Relaxed structures from a DFT study of the reaction AsH3(g) → AsH2* + H* (dissociative adsorption) at the two atoms of one dimer (bare Ge and bare Ge) on otherwise H-covered Ge(001)-2×1

They can include metastable forms and reference structures, such as a clean host or a free molecule. Learned potentials proposed many of the starting structures, and made any amorphous part.

A slab (AsGe112H49), relaxed in r2SCAN+rVV10 with the first 64 atoms held:
162
Lattice="16.001 0 0 0 16.001 0 0 0 25" pbc="T T F"
H 2 0.829 6
H 6 0.829 6
H 10.001 0.829 6
H 14.001 0.829 6
H 2 3.171 6
H 6 3.171 6
H 10.001 3.171 6
H 14.001 3.171 6
H 2 4.829 6
H 6 4.829 6
H 10.001 4.829 6
H 14.001 4.829 6
H 2 7.171 6
H 6 7.171 6
H 10.001 7.171 6
H 14.001 7.171 6
H 2 8.83 6
H 6 8.83 6
H 10.001 8.83 6
H 14.001 8.83 6
H 2 11.172 6
H 6 11.172 6
H 10.001 11.172 6
H 14.001 11.172 6
H 2 12.83 6
H 6 12.83 6
H 10.001 12.83 6
H 14.001 12.83 6
H 2 15.172 6
H 6 15.172 6
H 10.001 15.172 6
H 14.001 15.172 6
Ge 2 2 7
Ge 6 2 7
Ge 10.001 2 7
Ge 14.001 2 7
Ge 2 6 7
Ge 6 6 7
Ge 10.001 6 7
Ge 14.001 6 7
Ge 2 10.001 7
Ge 6 10.001 7
Ge 10.001 10.001 7
Ge 14.001 10.001 7
Ge 2 14.001 7
Ge 6 14.001 7
Ge 10.001 14.001 7
Ge 14.001 14.001 7
Ge 0 2 8.414
Ge 4 2 8.414
Ge 8.001 2 8.414
Ge 12.001 2 8.414
Ge 0 6 8.414
Ge 4 6 8.414
Ge 8.001 6 8.414
Ge 12.001 6 8.414
Ge 0 10.001 8.414
Ge 4 10.001 8.414
Ge 8.001 10.001 8.414
Ge 12.001 10.001 8.414
Ge 0 14.001 8.414
Ge 4 14.001 8.414
Ge 8.001 14.001 8.414
Ge 12.001 14.001 8.414
Ge 4.032 0 9.824
Ge 7.972 0 9.823
Ge 12.034 0 9.822
Ge 15.969 0 9.822
Ge 4.028 4 9.821
Ge 7.974 4.001 9.824
Ge 12.035 3.999 9.822
Ge 15.963 4.001 9.825
Ge 4.026 8 9.82
Ge 7.974 8.001 9.82
Ge 12.037 8 9.824
Ge 15.962 8.001 9.823
Ge 4.028 12.001 9.821
Ge 7.973 12 9.825
Ge 12.035 12.001 9.823
Ge 15.963 12 9.825
Ge 2 0 11.15
Ge 1.997 4 11.149
Ge 1.995 8.001 11.147
Ge 10.002 8 11.149
Ge 1.997 12.001 11.149
Ge 10.003 0 11.15
Ge 10.007 3.999 11.153
Ge 10.006 12 11.154
Ge 6.002 0 11.321
Ge 14.003 0 11.321
Ge 5.999 3.994 11.314
Ge 13.996 4.009 11.33
Ge 5.999 8.001 11.306
Ge 14.002 8 11.33
Ge 5.999 12.007 11.314
Ge 13.997 11.991 11.33
Ge 1.998 2 12.513
Ge 10.007 1.999 12.514
Ge 1.991 6.001 12.511
Ge 10.042 6.003 12.516
Ge 1.992 10 12.512
Ge 10.042 9.996 12.518
Ge 1.998 14 12.514
Ge 10.007 14.001 12.515
Ge 6.002 2 12.785
Ge 13.998 2.001 12.78
Ge 5.987 6.002 12.764
Ge 13.967 6.005 12.801
Ge 5.987 10 12.764
Ge 13.968 9.995 12.801
Ge 6.002 14.001 12.785
Ge 13.997 14 12.78
Ge 8.115 5.967 14.032
Ge 8.113 10.035 14.035
Ge 0.115 2.001 14.072
Ge 3.882 1.998 14.072
Ge 8.122 1.999 14.072
Ge 11.886 2.008 14.078
Ge 0.103 5.999 14.065
Ge 3.878 5.997 14.068
Ge 11.873 6.121 14.141
Ge 11.874 9.879 14.142
Ge 0.104 10.001 14.066
Ge 3.878 10.003 14.068
Ge 0.115 14 14.072
Ge 3.882 14.002 14.072
Ge 8.122 14.003 14.073
Ge 11.886 13.991 14.078
Ge 8.988 8 15.116
Ge 0.75 0 15.332
Ge 3.246 -0.001 15.334
Ge 8.761 0 15.335
Ge 11.258 -0.001 15.332
Ge 0.747 4.004 15.331
Ge 3.244 3.999 15.331
Ge 8.785 3.997 15.325
Ge 11.284 4.039 15.311
Ge 0.736 8 15.327
Ge 3.232 8 15.32
Ge 0.747 11.997 15.331
Ge 3.243 12.002 15.332
Ge 8.785 12.005 15.325
Ge 11.284 11.962 15.311
Ge 11.471 8 15.785
H 0.217 -0.001 16.776
H 3.783 0 16.776
H 8.221 0 16.777
H 11.784 0 16.779
H 0.217 4.001 16.775
H 3.788 4.01 16.772
H 8.222 4.02 16.761
H 11.771 3.992 16.772
H 0.22 7.999 16.776
H 3.769 8 16.77
H 0.216 11.998 16.776
H 3.787 11.994 16.773
H 8.223 11.98 16.762
H 11.771 12.01 16.772
H 6.135 7.989 17.105
As 7.631 7.982 17.26
H 7.775 6.82 18.201
H 7.78 9.108 18.244

A slab (AsGe112H49), relaxed in r2SCAN+rVV10 with the first 64 atoms held:
162
Lattice="16.001 0 0 0 16.001 0 0 0 25" pbc="T T F"
H 2 0.829 6
H 6 0.829 6
H 10.001 0.829 6
H 14.001 0.829 6
H 2 3.171 6
H 6 3.171 6
H 10.001 3.171 6
H 14.001 3.171 6
H 2 4.829 6
H 6 4.829 6
H 10.001 4.829 6
H 14.001 4.829 6
H 2 7.171 6
H 6 7.171 6
H 10.001 7.171 6
H 14.001 7.171 6
H 2 8.83 6
H 6 8.83 6
H 10.001 8.83 6
H 14.001 8.83 6
H 2 11.172 6
H 6 11.172 6
H 10.001 11.172 6
H 14.001 11.172 6
H 2 12.83 6
H 6 12.83 6
H 10.001 12.83 6
H 14.001 12.83 6
H 2 15.172 6
H 6 15.172 6
H 10.001 15.172 6
H 14.001 15.172 6
Ge 2 2 7
Ge 6 2 7
Ge 10.001 2 7
Ge 14.001 2 7
Ge 2 6 7
Ge 6 6 7
Ge 10.001 6 7
Ge 14.001 6 7
Ge 2 10.001 7
Ge 6 10.001 7
Ge 10.001 10.001 7
Ge 14.001 10.001 7
Ge 2 14.001 7
Ge 6 14.001 7
Ge 10.001 14.001 7
Ge 14.001 14.001 7
Ge 0 2 8.414
Ge 4 2 8.414
Ge 8.001 2 8.414
Ge 12.001 2 8.414
Ge 0 6 8.414
Ge 4 6 8.414
Ge 8.001 6 8.414
Ge 12.001 6 8.414
Ge 0 10.001 8.414
Ge 4 10.001 8.414
Ge 8.001 10.001 8.414
Ge 12.001 10.001 8.414
Ge 0 14.001 8.414
Ge 4 14.001 8.414
Ge 8.001 14.001 8.414
Ge 12.001 14.001 8.414
Ge 4.031 0 9.822
Ge 7.966 0 9.822
Ge 12.029 0 9.823
Ge 15.969 0 9.824
Ge 4.038 4.001 9.824
Ge 7.966 4 9.822
Ge 12.028 4.001 9.824
Ge 15.974 4 9.821
Ge 4.039 8 9.822
Ge 7.964 8.001 9.823
Ge 12.027 8 9.819
Ge 15.976 8 9.82
Ge 4.038 12 9.824
Ge 7.965 12.002 9.822
Ge 12.027 12 9.824
Ge 15.973 12.002 9.82
Ge 9.998 0.001 11.15
Ge 2.003 3.999 11.148
Ge 2.006 7.999 11.146
Ge 9.998 8.001 11.148
Ge 2.003 12.001 11.148
Ge 2 -0.001 11.15
Ge 9.995 4.001 11.153
Ge 9.994 12.003 11.151
Ge 5.998 -0.001 11.321
Ge 13.998 0 11.32
Ge 6.004 4.009 11.329
Ge 14.003 3.994 11.313
Ge 5.999 8.001 11.33
Ge 14.001 7.999 11.305
Ge 6.004 11.992 11.329
Ge 14.002 12.007 11.313
Ge 2.001 2 12.513
Ge 9.994 2 12.514
Ge 2.009 6 12.51
Ge 9.959 6.006 12.517
Ge 2.01 10 12.509
Ge 9.957 9.999 12.513
Ge 2 13.999 12.514
Ge 9.993 14.003 12.513
Ge 6.003 2.001 12.779
Ge 13.999 2 12.784
Ge 6.033 6.005 12.8
Ge 14.016 6.001 12.763
Ge 6.033 9.996 12.801
Ge 14.014 9.999 12.761
Ge 6.002 13.999 12.781
Ge 13.998 14.001 12.784
Ge 11.888 5.964 14.032
Ge 11.886 10.036 14.027
Ge 0.117 1.998 14.071
Ge 3.885 2 14.071
Ge 8.114 2.01 14.077
Ge 11.878 1.998 14.071
Ge 0.123 5.996 14.067
Ge 3.896 5.999 14.065
Ge 8.126 6.122 14.141
Ge 8.127 9.881 14.139
Ge 0.122 10.002 14.063
Ge 3.895 10.001 14.065
Ge 0.116 14.001 14.072
Ge 3.883 13.999 14.073
Ge 8.114 13.993 14.077
Ge 11.878 14.003 14.07
Ge 11.018 8.001 15.109
Ge 0.753 -0.001 15.333
Ge 3.249 0 15.332
Ge 8.743 0.001 15.331
Ge 11.239 0 15.334
Ge 0.757 3.998 15.33
Ge 3.253 4.003 15.33
Ge 8.717 4.04 15.31
Ge 11.215 3.996 15.324
Ge 0.766 8.001 15.319
Ge 3.262 8 15.326
Ge 0.751 11.998 15.33
Ge 3.249 11.996 15.332
Ge 8.718 11.963 15.31
Ge 11.216 12.004 15.322
Ge 8.534 8.002 15.782
H 0.217 0 16.776
H 3.78 0.001 16.776
H 8.217 0 16.778
H 11.779 0 16.776
H 0.216 4.005 16.772
H 3.782 4.002 16.775
H 8.231 3.992 16.771
H 11.779 4.023 16.76
H 0.23 8.003 16.769
H 3.777 8.001 16.776
H 0.197 11.977 16.768
H 3.779 11.998 16.777
H 8.23 12.009 16.771
H 11.783 11.979 16.757
H 13.841 8.187 17.161
As 12.347 8.045 17.266
H 12.277 6.856 18.181
H 12.064 9.136 18.26

A slab (AsGe112H49), relaxed in r2SCAN+rVV10 with the first 64 atoms held:
162
Lattice="16.001 0 0 0 16.001 0 0 0 25" pbc="T T F"
H 2 0.829 6
H 6 0.829 6
H 10.001 0.829 6
H 14.001 0.829 6
H 2 3.171 6
H 6 3.171 6
H 10.001 3.171 6
H 14.001 3.171 6
H 2 4.829 6
H 6 4.829 6
H 10.001 4.829 6
H 14.001 4.829 6
H 2 7.171 6
H 6 7.171 6
H 10.001 7.171 6
H 14.001 7.171 6
H 2 8.83 6
H 6 8.83 6
H 10.001 8.83 6
H 14.001 8.83 6
H 2 11.172 6
H 6 11.172 6
H 10.001 11.172 6
H 14.001 11.172 6
H 2 12.83 6
H 6 12.83 6
H 10.001 12.83 6
H 14.001 12.83 6
H 2 15.172 6
H 6 15.172 6
H 10.001 15.172 6
H 14.001 15.172 6
Ge 2 2 7
Ge 6 2 7
Ge 10.001 2 7
Ge 14.001 2 7
Ge 2 6 7
Ge 6 6 7
Ge 10.001 6 7
Ge 14.001 6 7
Ge 2 10.001 7
Ge 6 10.001 7
Ge 10.001 10.001 7
Ge 14.001 10.001 7
Ge 2 14.001 7
Ge 6 14.001 7
Ge 10.001 14.001 7
Ge 14.001 14.001 7
Ge 0 2 8.414
Ge 4 2 8.414
Ge 8.001 2 8.414
Ge 12.001 2 8.414
Ge 0 6 8.414
Ge 4 6 8.414
Ge 8.001 6 8.414
Ge 12.001 6 8.414
Ge 0 10.001 8.414
Ge 4 10.001 8.414
Ge 8.001 10.001 8.414
Ge 12.001 10.001 8.414
Ge 0 14.001 8.414
Ge 4 14.001 8.414
Ge 8.001 14.001 8.414
Ge 12.001 14.001 8.414
Ge 4.032 0 9.824
Ge 7.971 0 9.823
Ge 12.034 0 9.822
Ge 15.97 0 9.822
Ge 4.027 4 9.821
Ge 7.969 4.001 9.823
Ge 12.034 4 9.823
Ge 15.964 4.002 9.826
Ge 4.027 8 9.82
Ge 7.974 8.001 9.819
Ge 12.043 8 9.821
Ge 15.966 8.001 9.823
Ge 4.027 12.001 9.821
Ge 7.969 12 9.823
Ge 12.035 12.001 9.822
Ge 15.964 11.999 9.826
Ge 2 0 11.15
Ge 10.003 0 11.15
Ge 1.997 4.001 11.15
Ge 10.001 3.996 11.149
Ge 1.998 8 11.149
Ge 10.008 8 11.139
Ge 1.998 12 11.15
Ge 10.002 12.006 11.149
Ge 6.002 0 11.322
Ge 14.003 0 11.32
Ge 5.997 3.994 11.316
Ge 13.996 4.009 11.33
Ge 6 8 11.308
Ge 14.006 8 11.33
Ge 5.997 12.007 11.316
Ge 13.997 11.992 11.33
Ge 1.999 2 12.513
Ge 10.005 1.998 12.515
Ge 1.997 6.001 12.514
Ge 10.046 6.006 12.509
Ge 1.998 10 12.514
Ge 10.048 9.995 12.508
Ge 1.999 14 12.513
Ge 10.006 14.003 12.515
Ge 6.002 2 12.786
Ge 13.999 2 12.78
Ge 5.987 6.003 12.767
Ge 13.975 6.006 12.802
Ge 5.988 9.998 12.767
Ge 13.977 9.995 12.801
Ge 6.002 14.001 12.786
Ge 14 14.001 12.78
Ge 8.113 5.966 14.039
Ge 8.115 10.035 14.036
Ge 0.116 2.001 14.072
Ge 3.882 1.999 14.072
Ge 8.122 2 14.074
Ge 11.887 2.008 14.075
Ge 0.108 6 14.066
Ge 3.88 5.999 14.077
Ge 11.876 6.111 14.136
Ge 11.877 9.891 14.135
Ge 0.109 10.001 14.066
Ge 3.88 10.001 14.078
Ge 0.116 14 14.071
Ge 3.882 14.002 14.072
Ge 8.123 14.001 14.074
Ge 11.887 13.993 14.075
Ge 9.049 8.001 15.022
Ge 0.751 0 15.332
Ge 3.246 0 15.334
Ge 8.761 0 15.336
Ge 11.257 0 15.332
Ge 0.748 4.003 15.331
Ge 3.244 3.997 15.335
Ge 8.789 3.998 15.327
Ge 11.285 4.035 15.313
Ge 0.738 8 15.328
Ge 3.231 8 15.331
Ge 0.749 11.998 15.331
Ge 3.245 12.003 15.335
Ge 8.79 12.003 15.326
Ge 11.286 11.966 15.313
Ge 11.481 8.001 15.771
H 6.37 9.049 16.597
H 6.411 6.877 16.716
H 0.217 -0.001 16.775
H 3.783 0.001 16.776
H 8.223 0 16.778
H 11.787 0.001 16.777
H 0.217 4.001 16.775
H 3.783 4.003 16.777
H 8.22 4.035 16.758
H 11.777 3.994 16.772
H 0.213 8 16.774
H 3.75 7.999 16.784
H 0.217 11.998 16.775
H 3.784 11.999 16.777
H 8.22 11.962 16.756
H 11.778 12.008 16.771
H 8.273 8.019 17.028
As 6.834 8.024 17.615
